Relaxed structures from a DFT study of these cases:
- solid Cu(C8H15N2)2 (C8H15N2 has SMILES CC[N-]C(C)=CC(C)=NC); molecular crystal, 4 formula units per primitive cell
- gaseous Cu(C8H15N2)2 (C8H15N2 has SMILES CC[N-]C(C)=CC(C)=NC); 4 formula units per primitive cell

They can include metastable forms, forms that only their symmetry keeps from distorting, and reference structures, such as a clean host or a free molecule. Many lattices were held, and may come from another functional.

The crystal (Cu(C8H15N2)2, net moment 4 μB), relaxed in rev-vdW-DF2 with the lattice free:
{"group": "P-1", "cell": {"a": 8.95, "b": 9.141, "c": 24.33, "alpha": 83.39, "beta": 85.83, "gamma": 61.39}, "sites": [["C", "2i", 0.0059, 0.0036, 0.3578], ["C", "2i", 0.0111, 0.5627, 0.8554], ["C", "2i", 0.0342, 0.8859, 0.1832], ["C", "2i", 0.0616, 0.7564, 0.5668], ["C", "2i", 0.0714, 0.0595, 0.3042], ["C", "2i", 0.0901, 0.6146, 0.4121], ["C", "2i", 0.0937, 0.0719, 0.4386], ["C", "2i", 0.099, 0.3566, 0.1958], ["C", "2i", 0.1108, 0.7306, 0.2237], ["C", "2i", 0.1441, 0.0131, 0.8122], ["C", "2i", 0.1581, 0.3838, 0.0599], ["C", "2i", 0.1733, 0.5402, 0.0643], ["C", "2i", 0.1989, 0.0393, 0.4838], ["C", "2i", 0.2102, 0.9029, 0.0116], ["C", "2i", 0.2401, 0.2948, 0.0136], ["C", "2i", 0.2424, 0.3724, 0.3379], ["C", "2i", 0.2482, 0.1465, 0.9987], ["C", "2i", 0.249, 0.8592, 0.842], ["C", "2i", 0.2818, 0.514, 0.722], ["C", "2i", 0.3114, 0.6213, 0.9076], ["C", "2i", 0.3163, 0.808, 0.145], ["C", "2i", 0.3196, 0.4825, 0.3475], ["C", "2i", 0.3367, 0.0854, 0.9443], ["C", "2i", 0.3512, 0.894, 0.4991], ["C", "2i", 0.3536, 0.2685, 0.6483], ["C", "2i", 0.4076, 0.3728, 0.5133], ["C", "2i", 0.4144, 0.8645, 0.1786], ["C", "2i", 0.4283, 0.8897, 0.553], ["C", "2i", 0.4303, 0.0934, 0.6792], ["C", "2i", 0.4326, 0.4609, 0.6819], ["C", "2i", 0.4382, 0.7816, 0.8294], ["C", "2i", 0.4687, 0.4567, 0.3167], ["Cu", "2i", 0.0508, 0.1326, 0.0983], ["Cu", "2i", 0.3333, 0.7455, 0.4017], ["H", "2i", 0.0034, 0.1093, 0.6485], ["H", "2i", 0.0123, 0.7272, 0.2528], ["H", "2i", 0.0135, 0.3559, 0.6164], ["H", "2i", 0.0146, 0.9122, 0.7303], ["H", "2i", 0.0377, 0.4276, 0.2319], ["H", "2i", 0.0384, 0.4311, 0.8645], ["H", "2i", 0.0456, 0.7166, 0.4391], ["H", "2i", 0.05, 0.6534, 0.0562], ["H", "2i", 0.0527, 0.6748, 0.5388], ["H", "2i", 0.0753, 0.6953, 0.6093], ["H", "2i", 0.0843, 0.1713, 0.3089], ["H", "2i", 0.109, 0.4484, 0.3248], ["H", "2i", 0.1116, 0.499, 0.4383], ["H", "2i", 0.1195, 0.2277, 0.2057], ["H", "2i", 0.1242, 0.8999, 0.6319], ["H", "2i", 0.1346, 0.5602, 0.8464], ["H", "2i", 0.1471, 0.849, 0.0411], ["H", "2i", 0.1546, 0.1384, 0.5115], ["H", "2i", 0.1561, 0.9203, 0.9704], ["H", "2i", 0.1604, 0.5768, 0.7], ["H", "2i", 0.1674, 0.6152, 0.2024], ["H", "2i", 0.1791, 0.7648, 0.5556], ["H", "2i", 0.1985, 0.9594, 0.2934], ["H", "2i", 0.2089, 0.0598, 0.7811], ["H", "2i", 0.2126, 0.7256, 0.248], ["H", "2i", 0.214, 0.5438, 0.1056], ["H", "2i", 0.2245, 0.3508, 0.1887], ["H", "2i", 0.2261, 0.3484, 0.6658], ["H", "2i", 0.2402, 0.5727, 0.9356], ["H", "2i", 0.2406, 0.2957, 0.3763], ["H", "2i", 0.2492, 0.0794, 0.9159], ["H", "2i", 0.2664, 0.5473, 0.0337], ["H", "2i", 0.2805, 0.6027, 0.7492], ["H", "2i", 0.2845, 0.4059, 0.7481], ["H", "2i", 0.3037, 0.3489, 0.9849], ["H", "2i", 0.3107, 0.331, 0.5108], ["H", "2i", 0.314, 0.288, 0.3059], ["H", "2i", 0.3346, 0.2579, 0.6049], ["H", "2i", 0.3467, 0.6779, 0.1595], ["H", "2i", 0.347, 0.0363, 0.6765], ["H", "2i", 0.3472, 0.8104, 0.0088], ["H", "2i", 0.3497, 0.0056, 0.573], ["H", "2i", 0.3605, 0.8069, 0.1015], ["H", "2i", 0.361, 0.4679, 0.543], ["H", "2i", 0.378, 0.8624, 0.2228], ["H", "2i", 0.3833, 0.17, 0.9239], ["H", "2i", 0.387, 0.9931, 0.1635], ["H", "2i", 0.3875, 0.5264, 0.8784], ["H", "2i", 0.4025, 0.6344, 0.9325], ["H", "2i", 0.4161, 0.4343, 0.4722], ["H", "2i", 0.4384, 0.7832, 0.5821], ["H", "2i", 0.442, 0.1249, 0.4533], ["H", "2i", 0.4444, 0.9877, 0.3392], ["H", "2i", 0.4463, 0.9585, 0.95], ["H", "2i", 0.4472, 0.218, 0.8255], ["H", "2i", 0.4476, 0.0979, 0.7232], ["H", "2i", 0.4666, 0.8589, 0.7968], ["H", "2i", 0.4868, 0.6393, 0.7123], ["H", "2i", 0.4884, 0.655, 0.8157], ["H", "2i", 0.4909, 0.2321, 0.1334], ["N", "2i", 0.0693, 0.3384, 0.0976], ["N", "2i", 0.1239, 0.9609, 0.4029], ["N", "2i", 0.1328, 0.9214, 0.1466], ["N", "2i", 0.1829, 0.0604, 0.0298], ["N", "2i", 0.1905, 0.7816, 0.8801], ["N", "2i", 0.2457, 0.5972, 0.3835], ["N", "2i", 0.428, 0.7642, 0.4689], ["N", "2i", 0.4654, 0.3442, 0.648]]}

A free molecule (16 C, 1 Cu, 30 H and 4 N atoms, net moment 1 μB), relaxed in rev-vdW-DF2:
51
pbc="F F F"
H 1.439 -2.796 2.965
H -1.369 2.392 -3.329
H -0.476 -4.765 0.991
H 0.048 -4.442 2.664
H -1.581 -3.966 2.118
H 1.919 2.039 -3.857
H 0.341 2.224 -4.665
H 1.196 0.66 -4.695
H 2.865 0.274 3.386
H 3.934 -0.743 2.402
H 2.965 -1.475 3.7
H -4.074 1.54 -1.682
H -3.22 2.932 -2.385
H -3.402 2.791 -0.62
H -2.498 -2.932 0.338
H -2.022 -1.992 -1.104
H -1.347 -3.616 -0.838
H 2.133 -0.867 -3.208
H 2.523 -0.863 -1.473
H 2.914 0.559 -2.479
H 2.217 3.229 1.343
H 1.465 2.147 2.549
H 0.642 2.457 1
H -2.987 1.163 2.621
H -2.261 2.395 1.55
H -1.259 1.062 2.177
H 2.463 1.323 -0.243
H 3.352 1.008 1.252
H -2.591 -0.595 0.901
H -3.647 0.672 0.264
C 1.103 -2.176 2.134
C -1.019 1.695 -2.568
C 0.02 -2.691 1.392
C 0.254 1.132 -2.799
C 1.821 -0.977 1.936
C -1.907 1.466 -1.495
N -0.532 -2.06 0.361
N 0.844 0.281 -1.966
N 1.555 -0.113 0.962
N -1.647 0.637 -0.489
C -0.523 -4.039 1.819
C 0.961 1.539 -4.074
C 2.956 -0.715 2.91
C -3.221 2.225 -1.547
C -1.654 -2.682 -0.332
C 2.166 -0.236 -2.301
C 1.625 2.309 1.471
C -2.262 1.324 1.808
C 2.338 1.115 0.83
C -2.615 0.462 0.593
Cu 0.055 -0.316 -0.285

A free molecule (16 C, 1 Cu, 30 H and 4 N atoms, net moment 1 μB), relaxed in rev-vdW-DF2:
51
pbc="F F F"
H 2.067 -3.057 2.24
H -2.278 2.707 -2.473
H -1.027 -4.386 1.924
H 0.382 -4.203 3.001
H -1.105 -3.264 3.29
H -0.055 1.342 -4.571
H -1.698 2.022 -4.455
H -1.457 0.268 -4.669
H 4.195 -0.563 1.299
H 4.27 -1.88 0.113
H 4.016 -2.251 1.833
H -3.755 2.734 0.456
H -3.086 3.793 -0.806
H -2.304 3.698 0.79
H -2.554 -2.042 2.075
H -2.724 -1.313 0.454
H -2.438 -3.061 0.617
H -0.312 -1.496 -3.655
H 0.953 -1.622 -2.411
H 1.086 -0.391 -3.697
H 1.634 2.141 0.018
H 3.275 2.41 -0.639
H 3.062 1.643 0.961
H -0.633 1.969 3.558
H -0.305 2.926 2.085
H 0.46 1.331 2.296
H 2.165 0.47 -1.739
H 3.61 -0.055 -0.868
H -1.753 0.213 2.194
H -2.58 1.763 2.007
C 1.498 -2.382 1.601
C -1.773 1.928 -1.904
C 0.099 -2.556 1.627
C -1.041 0.995 -2.668
C 2.262 -1.465 0.846
C -1.953 1.978 -0.504
N -0.749 -1.807 0.929
N -0.345 -0.006 -2.138
N 1.733 -0.582 0.006
N -1.421 1.099 0.338
C -0.436 -3.663 2.51
C -1.068 1.171 -4.171
C 3.767 -1.542 1.035
C -2.819 3.113 0.013
C -2.179 -2.07 1.034
C 0.38 -0.911 -3.021
C 2.647 1.716 -0.057
C -0.461 1.906 2.472
C 2.591 0.343 -0.732
C -1.644 1.226 1.778
Cu -0.2 -0.332 -0.221
